Relaxed crystal structures

Li3Ni5O8 (R-3m), relaxed in r2SCAN+U:
{"group": "R-3m", "cell": {"a": 5.787, "c": 14.26}, "sites": [["Ni", "3a", 0, 0, 0], ["Ni", "3b", 0, 0, 0.5], ["Ni", "9e", 0.5, 0, 0], ["Li", "9d", 0.5, 0, 0.5], ["O", "6c", 0, 0, 0.2606], ["O", "18h", 0.1718, 0.8282, 0.0782]]}

NiIrO4 (I41md), relaxed in r2SCAN+U:
{"group": "I4_1md", "cell": {"a": 6.276, "c": 6.155}, "sites": [["Ir", "4a", 0, 0, 0], ["Ni", "4a", 0, 0, 0.4867], ["O", "8b", 0, 0.3035, 1.0007], ["O", "8b", 0, 0.3034, 0.4881]]}
